Relaxed structures from a DFT study of Bi on Se's site in free-standing monolayer InSe

They can include metastable forms and reference structures, such as a clean host or a free molecule. Learned potentials proposed many of the starting structures, and made any amorphous part.

A slab (BiIn72Se71, charge +2, net moment 1 μB), relaxed in r2SCAN+rVV10:
144
Lattice="24.0428 0 0 -12.0214 20.8217 0 0 0 21" pbc="T T F"
Se -0.01 2.307 7.418
Se 4.019 2.298 7.563
Se 8.007 2.31 7.598
Se 12.01 2.316 7.606
Se 16.016 2.312 7.597
Se 20.004 2.299 7.559
Se -2.017 5.802 7.561
Se 1.996 5.802 7.563
Se 6.004 5.78 7.596
Se 10.003 5.771 7.626
Se 14.017 5.77 7.63
Se 18.02 5.78 7.597
Se 4.001 9.249 7.599
Se 7.996 9.247 7.626
Se 16.028 9.248 7.64
Se -4.019 9.251 7.6
Se -0.011 9.263 7.58
Se -6.023 12.717 7.608
Se -2.024 12.713 7.622
Se 2.001 12.711 7.63
Se 6.008 12.713 7.606
Se 10.003 12.723 7.629
Se 14.02 12.726 7.64
Se -8.022 16.186 7.599
Se -4.027 16.182 7.622
Se 4.008 16.182 7.636
Se 8.006 16.184 7.597
Se 12.012 16.185 7.597
Se -10.008 19.644 7.561
Se 9.989 19.644 7.559
Se -6.008 19.65 7.58
Se -2.016 19.669 7.63
Se 1.993 19.672 7.635
Se 5.988 19.652 7.579
Se 12.008 9.246 7.671
Se -0.012 16.187 7.679
In -0.009 0.023 8.724
In 1.967 3.449 8.723
In -1.988 3.45 8.724
In -0.011 6.952 8.839
In -8.01 20.806 8.839
In 7.991 20.808 8.837
In 7.987 0.005 8.88
In 12.007 0.017 8.892
In 16.036 0.007 8.88
In 6.005 3.468 8.862
In 10.005 3.454 8.894
In 14.016 3.451 8.895
In 18.019 3.467 8.862
In 4.002 6.936 8.862
In 7.998 6.931 8.891
In 12.008 6.911 8.898
In 16.024 6.926 8.891
In 20.023 6.938 8.862
In -6.004 10.414 8.896
In -2.014 10.391 8.882
In 1.994 10.385 8.88
In 5.991 10.407 8.894
In 9.986 10.414 8.898
In 14.028 10.412 8.897
In -0.014 13.844 8.888
In -8.008 13.885 8.896
In -4.029 13.868 8.894
In 4.015 13.859 8.892
In 7.994 13.882 8.894
In 12.007 13.884 8.891
In 10.009 17.342 8.861
In 14.016 17.341 8.862
In -6.033 17.352 8.881
In -2.043 17.357 8.888
In 2.015 17.358 8.886
In 6.022 17.354 8.88
In -0.008 0.033 11.512
In -1.979 3.446 11.513
In 1.973 3.452 11.515
In 6.003 3.478 11.65
In -0.01 6.943 11.621
In -8.017 20.811 11.62
In 8 20.813 11.619
In 7.98 0.007 11.667
In 12.007 0.017 11.679
In 16.044 0.01 11.667
In 10.001 3.454 11.682
In 14.021 3.451 11.682
In 18.023 3.477 11.65
In 4.01 6.93 11.65
In 7.998 6.931 11.679
In 12.008 6.91 11.688
In 16.024 6.926 11.68
In 20.016 6.93 11.651
In -6.001 10.409 11.683
In -2.012 10.384 11.668
In 1.993 10.377 11.667
In 5.988 10.403 11.682
In 9.985 10.414 11.688
In 14.029 10.413 11.689
In -0.014 13.842 11.68
In -8.01 13.89 11.683
In -4.029 13.868 11.679
In 4.015 13.86 11.679
In 7.997 13.887 11.682
In 12.007 13.884 11.679
In 10.02 17.34 11.65
In 14.007 17.339 11.65
In -6.038 17.357 11.668
In -2.044 17.359 11.68
In 2.017 17.359 11.681
In 6.028 17.359 11.667
Se 3.932 2.317 12.875
Se 20.095 2.318 12.872
Se -1.988 5.713 12.873
Se 1.969 5.717 12.875
Se 5.986 5.769 12.948
Se 18.038 5.769 12.947
Se -0.01 9.22 12.944
Se 12.008 9.246 12.917
Se 16.032 9.244 12.942
Se -2.022 12.701 12.943
Se 2.001 12.699 12.933
Se 14.018 12.733 12.941
Se -4.037 16.19 12.943
Se -0.012 16.188 12.89
Se 4.019 16.19 12.927
Se 12.012 16.206 12.947
Se -10.071 19.713 12.872
Se -6.045 19.673 12.944
Se -2.027 19.675 12.933
Se 2.005 19.677 12.927
Se 6.027 19.674 12.942
Se 10.052 19.714 12.872
Se 7.978 2.311 12.954
Se 12.011 2.315 12.969
Se 16.047 2.312 12.955
Se 9.996 5.769 12.953
Se 14.023 5.768 12.951
Se -4.004 9.224 12.956
Se 3.987 9.223 12.955
Se 7.991 9.242 12.954
Se -6.022 12.718 12.971
Se 6.007 12.714 12.969
Se 10.004 12.73 12.951
Se -8.039 16.213 12.956
Se 8.023 16.21 12.955
Bi -0.018 2.303 13.582

A slab (BiIn72Se71, net moment 1 μB), relaxed in r2SCAN+rVV10:
144
Lattice="24.0428 0 0 -12.0214 20.8217 0 0 0 21" pbc="T T F"
Se 0.054 2.336 7.523
Se 4.002 2.335 7.546
Se 8.023 2.313 7.51
Se 12.026 2.31 7.507
Se 16.027 2.306 7.508
Se 20.032 2.296 7.516
Se -1.988 5.77 7.55
Se 2.019 5.771 7.542
Se 6.029 5.793 7.498
Se 10.033 5.788 7.507
Se 14.038 5.785 7.515
Se 18.044 5.782 7.525
Se -4.003 9.241 7.54
Se 0 9.246 7.526
Se 4.011 9.264 7.506
Se 8.026 9.263 7.505
Se 12.035 9.26 7.514
Se 16.039 9.255 7.528
Se -6.014 12.722 7.538
Se -2.012 12.717 7.527
Se 1.995 12.717 7.52
Se 6.009 12.729 7.504
Se 10.026 12.733 7.513
Se 14.032 12.73 7.527
Se -8.024 16.204 7.541
Se -4.02 16.193 7.528
Se -0.014 16.188 7.519
Se 3.993 16.187 7.512
Se 8.005 16.194 7.505
Se 12.027 16.202 7.523
Se -6.021 19.671 7.528
Se -2.016 19.662 7.521
Se 1.989 19.658 7.513
Se 5.993 19.654 7.509
Se 10.002 19.667 7.513
Se -10.027 19.683 7.554
In 4.012 0.022 8.812
In 8.007 0.007 8.799
In 12.012 0 8.789
In 24.016 0.028 8.788
In -1.982 3.433 8.772
In 6.027 3.485 8.784
In 10.025 3.474 8.782
In 14.026 3.468 8.784
In 18.029 3.462 8.784
In -3.995 6.926 8.813
In 0.025 6.937 8.81
In 4.028 6.949 8.781
In 8.028 6.948 8.78
In 12.033 6.945 8.786
In 16.038 6.939 8.798
In -6.004 10.407 8.811
In -1.998 10.405 8.806
In 2.007 10.403 8.797
In 6.018 10.416 8.779
In 10.028 10.417 8.785
In 14.034 10.414 8.799
In -8.014 13.888 8.812
In -4.009 13.881 8.806
In -0.007 13.876 8.797
In 4.002 13.873 8.787
In 8.013 13.88 8.781
In 12.025 13.887 8.796
In -2.013 17.35 8.798
In 1.991 17.345 8.79
In 5.998 17.341 8.785
In 10.009 17.349 8.78
In -10.026 17.367 8.814
In -6.015 17.361 8.808
In 3.993 20.815 8.786
In 7.992 20.804 8.794
In 2.03 3.489 8.901
In 4 0.037 11.594
In 8.001 0.01 11.586
In 12.005 -0.001 11.574
In 23.905 0.074 11.574
In 22.048 3.326 11.557
In 6.056 3.497 11.565
In 10.034 3.476 11.567
In 14.02 3.468 11.569
In 18.002 3.459 11.567
In -3.986 6.9 11.6
In 0.032 6.924 11.592
In 12.036 6.946 11.571
In 16.039 6.938 11.583
In 4.055 6.974 11.562
In 8.038 6.954 11.565
In -5.999 10.4 11.597
In -1.998 10.4 11.591
In 2.007 10.398 11.584
In 6.025 10.423 11.564
In 10.031 10.418 11.57
In 14.035 10.415 11.584
In -8.019 13.896 11.598
In -4.01 13.881 11.59
In -0.009 13.874 11.582
In 3.999 13.868 11.573
In 8.009 13.873 11.566
In 12.025 13.887 11.582
In -2.017 17.35 11.583
In 1.986 17.342 11.575
In 5.989 17.331 11.571
In 9.99 17.32 11.563
In -6.021 17.364 11.593
In 13.997 17.388 11.601
In 3.979 20.811 11.571
In 7.961 20.786 11.58
In 1.97 3.468 11.703
Se 19.986 2.283 12.846
Se -1.959 5.684 12.829
Se 6.044 5.805 12.849
Se 10.035 5.79 12.843
Se 14.033 5.78 12.849
Se 8.028 9.266 12.842
Se 6.011 12.727 12.849
Se 10.018 12.73 12.847
Se 3.987 16.18 12.849
Se -10.086 19.749 12.832
Se 1.98 19.656 12.85
Se 4.09 2.34 12.863
Se 8.044 2.325 12.855
Se 12.025 2.312 12.85
Se 16.009 2.301 12.851
Se 18.036 5.763 12.86
Se 2.072 5.86 12.866
Se -3.993 9.225 12.868
Se 0.001 9.243 12.865
Se 16.033 9.249 12.864
Se 4.033 9.28 12.853
Se 12.029 9.257 12.851
Se -6.013 12.723 12.865
Se -2.009 12.717 12.864
Se 1.997 12.716 12.853
Se 14.023 12.728 12.864
Se -8.034 16.22 12.869
Se -4.019 16.196 12.864
Se -0.014 16.188 12.856
Se 7.991 16.176 12.85
Se 12.003 16.203 12.86
Se 5.964 19.638 12.857
Se 9.955 19.614 12.851
Se -6.026 19.675 12.867
Se -2.017 19.665 12.854
Bi 0.035 2.322 13.502

A slab (BiIn72Se71, net moment 1 μB), relaxed in r2SCAN+rVV10:
144
Lattice="24.0428 0 0 -12.0214 20.8217 0 0 0 21" pbc="T T F"
Se 8.012 2.309 7.688
Se 12.02 2.308 7.672
Se 16.028 2.309 7.687
Se 6.005 5.781 7.696
Se 10.015 5.782 7.669
Se 14.026 5.782 7.67
Se 18.035 5.782 7.695
Se -0.001 9.236 7.728
Se -4.003 9.257 7.687
Se 4.001 9.257 7.688
Se 8.011 9.254 7.669
Se 12.02 9.254 7.66
Se 16.03 9.254 7.67
Se -6.007 12.727 7.672
Se -2.002 12.72 7.694
Se 2 12.72 7.693
Se 6.005 12.727 7.672
Se 10.016 12.727 7.669
Se 14.025 12.727 7.669
Se -8.011 16.198 7.687
Se -4.011 16.199 7.693
Se -0.001 16.195 7.688
Se 4.009 16.199 7.693
Se 8.009 16.198 7.687
Se 12.02 16.201 7.696
Se -6.027 19.674 7.727
Se -2.009 19.665 7.693
Se 2.007 19.665 7.693
Se 6.024 19.674 7.726
Se 3.997 2.313 7.773
Se 20.045 2.314 7.775
Se -1.999 5.775 7.777
Se 1.998 5.775 7.772
Se -10.023 19.673 7.769
Se 10.021 19.673 7.77
Se 0 2.313 7.972
In 10.022 3.471 8.949
In 14.019 3.47 8.949
In 12.02 6.943 8.939
In -6.014 10.416 8.949
In 6.012 10.415 8.949
In 10.018 10.41 8.939
In 14.022 10.411 8.939
In -8.013 13.877 8.949
In 8.011 13.877 8.948
In 8.016 0.003 8.979
In 12.02 0.001 8.961
In 16.025 0.003 8.979
In 6.033 3.477 8.988
In 18.006 3.478 8.986
In 0.001 6.946 9.046
In 8.018 6.944 8.952
In 16.022 6.944 8.952
In 4.024 6.958 8.986
In 20.015 6.959 8.987
In -2.009 10.411 8.98
In 2.007 10.412 8.98
In -4.009 13.881 8.961
In -0.001 13.883 8.967
In 4.007 13.881 8.961
In 12.02 13.876 8.951
In -6.013 17.348 8.979
In 6.011 17.347 8.979
In 10.011 17.328 8.987
In 14.031 17.328 8.986
In -2.004 17.351 8.966
In 2.002 17.351 8.966
In -8.013 20.818 9.044
In 8.009 20.817 9.043
In 2.061 3.503 9.122
In 21.985 3.5 9.122
In 12.021 20.753 9.12
In 12.02 0 11.746
In 10.037 3.474 11.733
In 14.002 3.474 11.733
In 8.028 6.949 11.737
In 12.02 6.946 11.724
In 16.012 6.95 11.737
In 6.023 10.428 11.733
In 10.021 10.409 11.724
In 14.019 10.409 11.723
In 18.018 10.428 11.734
In -4.008 13.881 11.747
In 4.006 13.881 11.746
In 8.006 13.862 11.733
In 12.02 13.864 11.736
In 16.034 13.862 11.733
In 8.027 0.002 11.764
In 16.014 0.002 11.765
In 6.083 3.482 11.768
In 17.954 3.483 11.766
In 0.001 6.954 11.829
In 4.052 6.999 11.766
In 19.985 7.001 11.767
In -2.013 10.421 11.766
In 2.011 10.422 11.766
In -0.001 13.886 11.751
In -6.006 17.338 11.765
In -2.001 17.349 11.751
In 1.999 17.349 11.751
In 6.004 17.339 11.765
In 9.99 17.284 11.768
In 14.051 17.284 11.767
In -8.002 20.814 11.828
In 8.001 20.813 11.827
In 2.125 3.54 11.932
In 21.91 3.542 11.933
In 12.022 20.685 11.929
Se 8.071 2.313 13.044
Se 12.02 2.313 13.022
Se 15.968 2.313 13.044
Se 6.04 5.802 13.035
Se 10.028 5.788 13.008
Se 14.012 5.788 13.008
Se 18 5.801 13.035
Se -4.038 9.306 13.045
Se 4.035 9.305 13.043
Se 8.022 9.262 13.008
Se 12.02 9.254 13.004
Se 16.018 9.263 13.008
Se -6.012 12.726 13.022
Se -2.005 12.738 13.03
Se 2.003 12.738 13.03
Se 6.009 12.725 13.022
Se 10.014 12.713 13.008
Se 14.026 12.713 13.008
Se -7.986 16.145 13.043
Se 7.984 16.145 13.042
Se -3.997 16.188 13.03
Se -0.001 16.195 13.03
Se 3.995 16.188 13.03
Se 12.021 16.16 13.034
Se -1.993 19.659 13.03
Se 1.991 19.659 13.029
Se 4.149 2.309 13.101
Se 19.888 2.309 13.1
Se -2.075 5.911 13.1
Se 2.072 5.909 13.102
Se -0.001 9.294 13.054
Se -9.945 19.544 13.1
Se 9.944 19.545 13.1
Se -5.977 19.645 13.053
Se 5.975 19.645 13.053
Bi -0.003 2.317 13.34

A slab (BiIn72Se71, net moment 1 μB), relaxed in r2SCAN+rVV10:
144
Lattice="24.0428 0 0 -12.0214 20.8217 0 0 0 21" pbc="T T F"
Se 0.058 2.333 7.522
Se 4.005 2.33 7.548
Se 8.027 2.309 7.508
Se 12.029 2.306 7.503
Se 16.03 2.302 7.505
Se 20.036 2.293 7.513
Se 2.025 5.766 7.547
Se 6.033 5.79 7.495
Se 10.038 5.785 7.504
Se 14.043 5.782 7.511
Se 18.048 5.78 7.524
Se -3.998 9.237 7.541
Se 0.003 9.241 7.526
Se 4.015 9.26 7.506
Se 8.03 9.26 7.504
Se 12.04 9.258 7.512
Se 16.043 9.253 7.528
Se -6.01 12.717 7.541
Se -2.008 12.712 7.529
Se 1.998 12.712 7.522
Se 6.013 12.726 7.502
Se 10.031 12.73 7.512
Se 14.036 12.727 7.529
Se -8.019 16.2 7.543
Se -4.016 16.189 7.53
Se -0.01 16.183 7.519
Se 3.996 16.182 7.511
Se 8.01 16.191 7.503
Se 12.032 16.199 7.521
Se 5.996 19.649 7.506
Se -6.016 19.666 7.526
Se -2.012 19.658 7.521
Se 1.993 19.653 7.511
Se 10.007 19.665 7.515
Se -1.984 5.763 7.555
Se -10.021 19.678 7.551
In 4.016 0.017 8.812
In 8.011 0.003 8.798
In 24.025 0.024 8.787
In -1.978 3.423 8.773
In 6.031 3.482 8.782
In 10.029 3.47 8.778
In 14.028 3.465 8.78
In 18.033 3.459 8.78
In -3.991 6.922 8.814
In 0.03 6.933 8.812
In 4.036 6.946 8.781
In 8.032 6.944 8.777
In 12.038 6.941 8.783
In 16.041 6.936 8.796
In -5.999 10.402 8.813
In -1.993 10.4 8.808
In 2.01 10.397 8.798
In 6.022 10.413 8.778
In 10.032 10.413 8.784
In 14.037 10.411 8.799
In -8.01 13.884 8.814
In -4.004 13.877 8.808
In -0.002 13.872 8.798
In 4.007 13.869 8.787
In 8.017 13.878 8.78
In 12.029 13.885 8.797
In -2.009 17.346 8.799
In 1.995 17.341 8.789
In 6.002 17.337 8.783
In 10.014 17.345 8.779
In -10.022 17.363 8.815
In -6.011 17.358 8.809
In -0.006 20.818 8.787
In 3.997 20.81 8.783
In 7.994 20.802 8.792
In 2.033 3.482 8.904
In 4.006 0.032 11.593
In 8.006 0.006 11.584
In 23.914 0.079 11.572
In 22.044 3.315 11.561
In 6.062 3.493 11.563
In 10.038 3.472 11.563
In 14.021 3.465 11.565
In 18.002 3.456 11.563
In -3.984 6.897 11.6
In 0.038 6.919 11.593
In 8.043 6.95 11.562
In 12.041 6.943 11.568
In 16.042 6.936 11.581
In 4.062 6.971 11.561
In -5.995 10.395 11.599
In -1.994 10.396 11.593
In 2.01 10.392 11.584
In 6.029 10.421 11.562
In 10.036 10.415 11.568
In 14.039 10.412 11.584
In -8.014 13.892 11.6
In -4.005 13.877 11.592
In -0.005 13.87 11.583
In 4.003 13.864 11.572
In 8.014 13.872 11.564
In 12.029 13.886 11.582
In -2.012 17.345 11.583
In 1.99 17.338 11.574
In 5.992 17.327 11.569
In 9.995 17.318 11.561
In -6.016 17.361 11.594
In 14.001 17.385 11.601
In -0.012 20.817 11.572
In 3.983 20.807 11.569
In 7.962 20.784 11.577
In 1.978 3.459 11.707
Se 12.028 2.308 12.848
Se 16.01 2.298 12.847
Se 19.98 2.278 12.848
Se -1.956 5.677 12.826
Se 6.051 5.801 12.848
Se 10.04 5.786 12.839
Se 14.036 5.776 12.847
Se 8.032 9.262 12.839
Se 6.016 12.725 12.848
Se 10.022 12.727 12.846
Se 3.991 16.176 12.848
Se 7.995 16.175 12.849
Se 9.961 19.616 12.845
Se -10.081 19.747 12.831
Se 1.985 19.652 12.848
Se 4.099 2.335 12.863
Se 8.049 2.321 12.852
Se 18.038 5.759 12.858
Se 2.079 5.854 12.864
Se -3.989 9.22 12.869
Se 0.005 9.237 12.868
Se 16.036 9.245 12.865
Se 4.038 9.277 12.852
Se 12.033 9.254 12.85
Se -6.009 12.718 12.867
Se -2.005 12.712 12.865
Se 2.001 12.711 12.851
Se 14.026 12.725 12.865
Se -8.03 16.217 12.869
Se -4.014 16.192 12.865
Se -0.009 16.184 12.856
Se 12.007 16.201 12.861
Se 5.967 19.633 12.855
Se -6.02 19.672 12.867
Se -2.012 19.661 12.853
Bi 0.038 2.32 13.505

A slab (BiIn72Se71, charge +1), relaxed in r2SCAN+rVV10:
144
Lattice="24.0428 0 0 -12.0214 20.8217 0 0 0 21" pbc="T T F"
Se 8.024 2.306 7.813
Se 12.023 2.306 7.802
Se 16.021 2.306 7.813
Se 6.016 5.787 7.817
Se 10.02 5.783 7.799
Se 14.025 5.783 7.798
Se 18.03 5.786 7.817
Se -4.004 9.266 7.813
Se 4.006 9.266 7.813
Se 8.015 9.257 7.799
Se 12.023 9.255 7.789
Se 16.03 9.257 7.798
Se -6.003 12.729 7.802
Se -2 12.723 7.824
Se 2.002 12.723 7.824
Se 6.005 12.729 7.802
Se 10.017 12.724 7.798
Se 14.028 12.724 7.798
Se -8.002 16.192 7.813
Se -4.006 16.198 7.824
Se 0.001 16.195 7.818
Se 4.008 16.198 7.824
Se 8.005 16.192 7.813
Se 12.023 16.191 7.817
Se -6.014 19.668 7.85
Se -2.005 19.664 7.823
Se 2.007 19.664 7.823
Se 6.015 19.667 7.849
Se 4.026 2.305 7.905
Se 20.019 2.306 7.904
Se -2.004 5.804 7.905
Se 2.006 5.804 7.905
Se 0.001 9.25 7.851
Se -10 19.654 7.902
Se 10.002 19.654 7.902
Se 0.001 2.313 8.095
In 8.028 0.002 9.11
In 12.022 0.001 9.094
In 16.016 0.003 9.11
In 6.07 3.493 9.115
In 10.032 3.474 9.079
In 14.013 3.474 9.079
In 17.975 3.492 9.115
In 12.023 6.946 9.071
In 4.057 6.98 9.115
In 8.032 6.951 9.081
In 16.014 6.951 9.081
In 19.989 6.98 9.114
In -2.011 10.422 9.111
In 2.013 10.421 9.111
In 6.021 10.421 9.08
In 10.024 10.409 9.071
In 14.022 10.409 9.071
In 18.024 10.421 9.08
In -4.006 13.881 9.094
In 0.001 13.886 9.1
In 4.009 13.881 9.094
In 8.012 13.869 9.079
In 12.023 13.863 9.081
In 16.033 13.869 9.079
In -6.005 17.339 9.109
In -1.998 17.35 9.099
In 2.001 17.35 9.099
In 6.007 17.339 9.11
In 10.009 17.291 9.114
In 14.036 17.291 9.114
In 2.081 3.514 9.17
In 21.964 3.514 9.172
In 0.001 6.977 9.17
In 12.022 20.732 9.17
In -7.982 20.803 9.169
In 7.984 20.803 9.168
In 8.038 0 11.896
In 12.022 0 11.88
In 16.007 0 11.897
In 6.132 3.499 11.894
In 10.049 3.477 11.865
In 13.996 3.477 11.865
In 17.913 3.499 11.894
In 0.001 6.979 11.95
In 4.093 7.031 11.894
In 8.044 6.958 11.868
In 12.023 6.95 11.857
In 16.001 6.958 11.868
In 19.953 7.031 11.893
In -2.014 10.431 11.897
In 2.016 10.431 11.898
In 6.032 10.434 11.866
In 10.027 10.407 11.857
In 14.018 10.407 11.857
In 18.012 10.434 11.866
In 12.023 13.848 11.867
In -4.005 13.882 11.88
In 0.001 13.89 11.884
In 4.008 13.882 11.88
In 8.006 13.852 11.865
In 16.039 13.852 11.865
In 9.983 17.235 11.893
In 14.062 17.235 11.893
In -5.998 17.332 11.896
In -1.995 17.348 11.884
In 1.998 17.348 11.883
In 6 17.333 11.896
In -7.98 20.803 11.949
In 7.982 20.803 11.947
In 2.261 3.619 12.002
In 21.784 3.619 12.004
In 12.022 20.526 12
Bi 0.002 2.314 13.04
Se 10.033 5.788 13.143
Se 14.012 5.788 13.143
Se 8.026 9.265 13.143
Se 12.023 9.255 13.141
Se 16.019 9.265 13.143
Se 10.015 12.711 13.143
Se 14.03 12.711 13.143
Se 4.171 2.313 13.21
Se 8.083 2.31 13.181
Se 12.023 2.311 13.158
Se 15.961 2.31 13.181
Se 19.874 2.313 13.21
Se 6.051 5.807 13.171
Se 17.995 5.807 13.17
Se -2.084 5.926 13.211
Se 2.086 5.926 13.21
Se -4.037 9.315 13.181
Se 0.001 9.296 13.189
Se 4.039 9.315 13.181
Se -6.007 12.726 13.158
Se -2.002 12.739 13.165
Se 2.004 12.739 13.165
Se 6.01 12.726 13.158
Se -7.976 16.138 13.18
Se 7.978 16.138 13.18
Se -3.993 16.189 13.165
Se 0.001 16.195 13.166
Se 3.995 16.189 13.165
Se 12.023 16.151 13.17
Se -9.935 19.526 13.21
Se 9.937 19.526 13.21
Se -5.974 19.645 13.188
Se 5.976 19.645 13.187
Se -1.991 19.658 13.165
Se 1.993 19.658 13.165

A slab (BiIn72Se71, charge +1, net moment 2 μB), relaxed in r2SCAN+rVV10:
144
Lattice="24.0428 0 0 -12.0214 20.8217 0 0 0 21" pbc="T T F"
Se -0.004 2.309 7.435
Se 4.03 2.301 7.574
Se 8.02 2.31 7.612
Se 12.018 2.313 7.622
Se 16.017 2.311 7.614
Se 20.005 2.302 7.569
Se -2.008 5.803 7.579
Se 2.008 5.811 7.574
Se 6.02 5.788 7.606
Se 10.02 5.783 7.622
Se 14.021 5.783 7.622
Se 18.022 5.789 7.609
Se -4.011 9.261 7.613
Se -0.005 9.274 7.589
Se 4.007 9.261 7.612
Se 8.013 9.255 7.622
Se 12.019 9.253 7.627
Se 16.024 9.256 7.622
Se -6.013 12.723 7.623
Se -2.007 12.729 7.615
Se 2.001 12.726 7.616
Se 6.009 12.723 7.622
Se 10.015 12.721 7.622
Se 14.024 12.722 7.623
Se -8.01 16.187 7.614
Se -4.005 16.19 7.615
Se -0.002 16.194 7.616
Se 4 16.189 7.614
Se 8.007 16.188 7.612
Se 12.019 16.184 7.607
Se -10 19.647 7.57
Se 9.994 19.649 7.572
Se -5.994 19.653 7.591
Se -2.001 19.662 7.616
Se 1.997 19.662 7.614
Se 5.989 19.652 7.593
In -0.002 0.02 8.74
In -1.988 3.448 8.739
In 1.977 3.456 8.728
In -0.001 6.967 8.849
In -7.995 20.805 8.847
In 7.989 20.809 8.848
In 6.021 3.474 8.868
In 10.019 3.471 8.898
In 14.018 3.471 8.898
In 18.019 3.474 8.869
In 4.018 6.948 8.869
In 8.023 6.945 8.895
In 12.021 6.941 8.901
In 16.018 6.945 8.895
In 20.026 6.948 8.871
In -2.005 10.419 8.886
In 1.998 10.416 8.886
In 6.011 10.413 8.898
In 10.017 10.41 8.902
In 14.021 10.41 8.902
In 18.027 10.412 8.898
In -4.008 13.881 8.896
In -0.003 13.883 8.893
In 4.003 13.88 8.895
In 8.012 13.877 8.898
In 12.019 13.871 8.895
In 16.027 13.875 8.899
In -6.005 17.347 8.886
In -2.003 17.348 8.893
In 1.999 17.349 8.893
In 6 17.345 8.885
In 10.014 17.34 8.868
In 14.024 17.339 8.869
In -4.002 20.816 8.886
In -0.002 20.819 8.895
In 3.997 20.816 8.886
In -0.005 0.036 11.526
In 22.051 3.442 11.529
In 2.001 3.466 11.517
In -0.002 6.955 11.629
In -8.003 20.81 11.628
In 7.996 20.813 11.63
In 6.025 3.486 11.656
In 10.016 3.471 11.684
In 14.023 3.471 11.685
In 18.019 3.485 11.657
In 4.029 6.946 11.656
In 8.025 6.946 11.681
In 12.021 6.941 11.688
In 16.017 6.946 11.682
In 20.018 6.941 11.658
In -2.004 10.411 11.673
In 1.997 10.408 11.672
In 6.01 10.41 11.684
In 10.016 10.411 11.688
In 14.022 10.411 11.688
In 18.028 10.408 11.685
In -4.008 13.88 11.682
In -0.003 13.881 11.679
In 4.003 13.879 11.68
In 8.015 13.882 11.684
In 12.019 13.872 11.682
In 16.025 13.88 11.686
In -2.005 17.349 11.679
In 2.001 17.35 11.679
In 6.005 17.349 11.671
In 10.023 17.338 11.656
In 14.014 17.339 11.656
In -6.01 17.352 11.672
In -4.009 20.818 11.672
In -0.002 20.819 11.681
In 4.004 20.818 11.672
Se 3.949 2.322 12.878
Se 16.044 2.311 12.95
Se 20.087 2.318 12.889
Se -1.982 5.717 12.873
Se 1.983 5.726 12.877
Se 6.005 5.78 12.949
Se 18.037 5.78 12.948
Se -0.004 9.233 12.948
Se -8.026 16.213 12.949
Se 12.019 16.204 12.948
Se -10.061 19.715 12.88
Se -6.029 19.674 12.945
Se 6.023 19.67 12.943
Se 10.053 19.714 12.879
Se 7.994 2.311 12.952
Se 12.019 2.311 12.96
Se 10.015 5.781 12.963
Se 14.026 5.781 12.964
Se -3.998 9.238 12.952
Se 3.995 9.239 12.952
Se 8.009 9.252 12.963
Se 12.019 9.253 12.964
Se 16.028 9.253 12.965
Se -6.012 12.724 12.96
Se -2.005 12.718 12.956
Se 2 12.715 12.953
Se 6.008 12.725 12.959
Se 10.016 12.727 12.963
Se 14.022 12.728 12.963
Se -4.014 16.197 12.955
Se -0.002 16.194 12.957
Se 4.009 16.195 12.954
Se 8.022 16.212 12.95
Se -2.011 19.666 12.954
Se 2.006 19.666 12.955
Bi 0.005 2.316 13.565
